Relaxed structures: Fm-3m Al(100) on Cmcm CaPtO3(011)

10 cells of Al(100) on 2 of CaPtO3(011), with [01-3] along [100]; the film is strained by −0.1% and −2.3% in the plane and +1.5% along its normal. The learned potential PET-MAD placed the film on the substrate, for up to three pairs of terminations. DFT then relaxed up to 6 Å on each side of the interface, with the rest of the substrate held and the rest of the film rigid, and the same atoms of each slab alone.

The interface (Al60Ca32O96Pt32), relaxed in r2SCAN+rVV10:
220
Lattice="6.284 0 0 0 12.2933 0 0 0 48" pbc="T T F"
O 3.141 4.692 6.52
O 6.283 4.692 6.52
O 1.572 2.18 6.579
O 4.714 2.18 6.579
O 3.14 7.942 6.974
O 6.282 7.942 6.974
Ca 1.569 5.943 7.408
Ca 4.711 5.943 7.408
Pt 0.001 3.032 7.513
Pt 3.143 3.032 7.513
Pt 1.567 9.107 7.461
Pt 4.709 9.107 7.461
Ca 1.567 0.005 7.646
Ca 4.709 0.005 7.646
O 3.138 10.443 7.74
O 6.28 10.443 7.74
O 3.137 1.266 8.535
O 6.279 1.266 8.535
O 1.572 3.839 8.581
O 4.714 3.839 8.581
O 0.001 6.235 9.418
O 3.143 6.235 9.418
O 1.572 8.82 9.447
O 4.714 8.82 9.447
O 1.572 11.92 10.009
O 4.713 11.92 10.009
Ca 3.141 3.97 10.425
Ca 6.283 3.97 10.425
Pt 1.572 7.051 10.431
Pt 4.714 7.051 10.431
Pt 0 0.864 10.482
Pt 3.142 0.864 10.482
Ca 0.001 10.123 10.51
Ca 3.143 10.123 10.51
O 1.57 2.077 10.954
O 4.712 2.077 10.954
O 1.568 5.314 11.442
O 4.71 5.314 11.442
O 0.001 7.874 11.471
O 3.143 7.874 11.471
O 0 0.469 12.427
O 3.142 0.469 12.427
O 1.571 10.197 12.372
O 4.713 10.197 12.372
O 0 3.634 12.929
O 3.142 3.634 12.929
Ca 1.571 1.796 13.418
Ca 4.713 1.796 13.418
Pt 1.571 4.86 13.411
Pt 4.713 4.86 13.411
Ca 1.571 7.924 13.404
Ca 4.713 7.924 13.404
Pt 0 11.007 13.411
Pt 3.142 11.007 13.411
O 0 6.086 13.893
O 3.142 6.086 13.893
O 0 9.251 14.395
O 3.142 9.251 14.395
O 1.571 11.817 14.45
O 4.713 11.817 14.45
O 0 1.849 15.319
O 3.142 1.849 15.319
O 1.571 4.415 15.374
O 4.713 4.415 15.374
O 1.571 7.579 15.876
O 4.713 7.579 15.876
Pt 1.571 2.659 16.358
Pt 4.713 2.659 16.358
Ca 0 5.742 16.365
Ca 3.142 5.742 16.365
Pt 0 8.806 16.358
Pt 3.142 8.806 16.358
Ca 0 11.869 16.351
Ca 3.142 11.869 16.351
O 1.571 10.032 16.84
O 4.713 10.032 16.84
O 1.571 0.903 17.342
O 4.713 0.903 17.342
O 0 3.469 17.397
O 3.142 3.469 17.397
O 1.571 5.794 18.266
O 4.713 5.794 18.266
O 0 8.36 18.321
O 3.142 8.36 18.321
O 0 11.525 18.823
O 3.142 11.525 18.823
Pt 1.571 0.458 19.305
Pt 4.713 0.458 19.305
Ca 1.571 3.521 19.298
Ca 4.713 3.521 19.298
Pt 0 6.604 19.305
Pt 3.142 6.604 19.305
Ca 1.571 9.687 19.312
Ca 4.713 9.687 19.312
O 0 1.684 19.787
O 3.142 1.684 19.787
O 0 4.848 20.289
O 3.142 4.848 20.289
O 1.571 7.414 20.344
O 4.713 7.414 20.344
O 0 9.739 21.213
O 3.142 9.739 21.213
O 1.571 0.012 21.268
O 4.713 0.012 21.268
O 1.571 3.177 21.77
O 4.713 3.177 21.77
Ca 0 7.467 22.245
Ca 3.142 7.467 22.245
Ca 0 1.339 22.259
Ca 3.142 1.339 22.259
Pt 0 4.403 22.252
Pt 3.142 4.403 22.252
Pt 1.571 10.549 22.252
Pt 4.713 10.549 22.252
O 1.571 5.629 22.734
O 4.713 5.629 22.734
O 1.571 8.793 23.236
O 4.713 8.793 23.236
O 0 11.36 23.291
O 3.142 11.36 23.291
O 1.633 1.33 24.138
O 4.751 1.41 24.079
O 3.093 3.943 24.195
O 0.112 3.978 24.218
O 3.099 7.148 24.745
O 0.006 7.119 24.784
Ca 4.709 5.222 25.021
Pt 0.058 2.165 25.102
Ca 4.733 11.573 25.097
Pt 3.194 2.146 25.158
Pt 4.689 8.339 25.196
Pt 1.548 8.386 25.202
Ca 1.687 5.299 25.457
Ca 1.648 11.543 25.531
O 6.228 9.631 25.586
O 3.163 9.604 25.69
O 6.261 0.497 26.221
O 4.804 2.91 26.159
O 1.607 2.875 26.255
O 3.273 0.546 26.352
O 3.504 5.197 26.978
O 1.498 7.843 27.222
O 4.656 7.801 27.167
Ca 3.298 3.204 27.815
Pt 5.274 5.971 27.793
Ca 6.203 9.364 27.786
Ca 6.24 1.99 27.86
Ca 3.044 9.135 28.013
O 1.508 10.857 27.964
O 6.14 4.189 28.411
Pt 1.115 6.964 29.147
O 4.611 10.537 29.206
Pt 2.911 11.922 29.36
Pt 6.247 11.868 29.449
O 1.389 1.116 29.541
O 4.622 2.521 29.766
Al 0.85 4.647 29.769
O 2.329 3.639 29.923
Al 5.283 6.792 30.051
O 4.049 8.055 30.181
Al 4.47 0.96 30.542
O 4.156 5.564 30.713
Al 3.945 3.779 30.809
Al 4.686 9.64 30.845
Al 2.824 6.856 30.89
Al 1.516 2.269 30.979
Al 0.914 8.64 31.224
O 0.29 3.71 31.274
Al 2.412 10.969 31.501
Al 6.227 11.852 31.793
Al 0.408 4.064 33.077
Al 3.093 2.856 33.211
Al 1.823 0.489 33.345
Al 5.471 1.539 33.347
Al 1.716 6.481 33.34
Al 5.519 7.736 33.316
Al 3.015 8.891 33.263
Al 4.221 5.302 33.39
Al 4.233 11.354 33.421
Al 0.544 10.107 33.543
Al 3.638 0.978 35.337
Al 1.11 2.246 35.29
Al 4.907 3.429 35.338
Al 2.373 4.615 35.32
Al 6.158 5.854 35.335
Al 3.628 7.1 35.363
Al 1.134 8.285 35.396
Al 4.885 9.547 35.37
Al 2.393 10.789 35.374
Al 6.176 12.05 35.355
Al 1.754 0.34 37.394
Al 5.524 1.569 37.394
Al 3.011 2.799 37.394
Al 0.497 4.028 37.394
Al 4.268 5.257 37.394
Al 1.754 6.487 37.394
Al 5.524 7.716 37.394
Al 3.011 8.945 37.394
Al 0.497 10.175 37.394
Al 4.268 11.404 37.394
Al 3.638 0.954 39.428
Al 1.125 2.184 39.428
Al 4.895 3.413 39.428
Al 2.381 4.642 39.428
Al 6.152 5.872 39.428
Al 3.638 7.101 39.428
Al 1.125 8.33 39.428
Al 4.895 9.56 39.428
Al 2.381 10.789 39.428
Al 6.152 12.018 39.428
Al 1.755 0.338 41.476
Al 5.526 1.568 41.476
Al 3.012 2.797 41.476
Al 0.498 4.026 41.476
Al 4.269 5.256 41.476
Al 1.755 6.485 41.476
Al 5.526 7.714 41.476
Al 3.012 8.944 41.476
Al 0.498 10.173 41.476
Al 4.269 11.402 41.476

The strained slab of Fm-3m Al(100) alone (Al60), relaxed in r2SCAN+rVV10:
60
Lattice="6.284 0 0 0 12.2933 0 0 0 24" pbc="T T F"
Al 3.814 0.939 7.043
Al 1.3 2.168 7.043
Al 5.071 3.398 7.043
Al 2.557 4.627 7.043
Al 0.043 5.856 7.043
Al 3.814 7.086 7.043
Al 1.3 8.315 7.043
Al 5.071 9.544 7.043
Al 2.557 10.774 7.043
Al 0.043 12.003 7.043
Al 1.928 0.325 9.056
Al 5.699 1.554 9.056
Al 3.185 2.783 9.056
Al 0.672 4.013 9.056
Al 4.442 5.242 9.056
Al 1.928 6.471 9.056
Al 5.699 7.701 9.056
Al 3.185 8.93 9.056
Al 0.672 10.159 9.056
Al 4.442 11.389 9.056
Al 3.813 0.939 11.037
Al 1.3 2.169 11.037
Al 5.07 3.398 11.037
Al 2.557 4.627 11.037
Al 0.043 5.857 11.037
Al 3.813 7.086 11.037
Al 1.3 8.315 11.037
Al 5.07 9.545 11.037
Al 2.557 10.774 11.037
Al 0.043 12.003 11.037
Al 1.928 0.325 13.017
Al 5.698 1.554 13.017
Al 3.185 2.783 13.017
Al 0.671 4.013 13.017
Al 4.441 5.242 13.017
Al 1.928 6.471 13.017
Al 5.698 7.701 13.017
Al 3.185 8.93 13.017
Al 0.671 10.159 13.017
Al 4.441 11.389 13.017
Al 3.812 0.939 15.05
Al 1.298 2.168 15.05
Al 5.069 3.398 15.05
Al 2.555 4.627 15.05
Al 0.042 5.856 15.05
Al 3.812 7.086 15.05
Al 1.298 8.315 15.05
Al 5.069 9.544 15.05
Al 2.555 10.774 15.05
Al 0.042 12.003 15.05
Al 1.929 0.323 17.099
Al 5.7 1.552 17.099
Al 3.186 2.782 17.099
Al 0.672 4.011 17.099
Al 4.443 5.24 17.099
Al 1.929 6.47 17.099
Al 5.7 7.699 17.099
Al 3.186 8.928 17.099
Al 0.672 10.158 17.099
Al 4.443 11.387 17.099
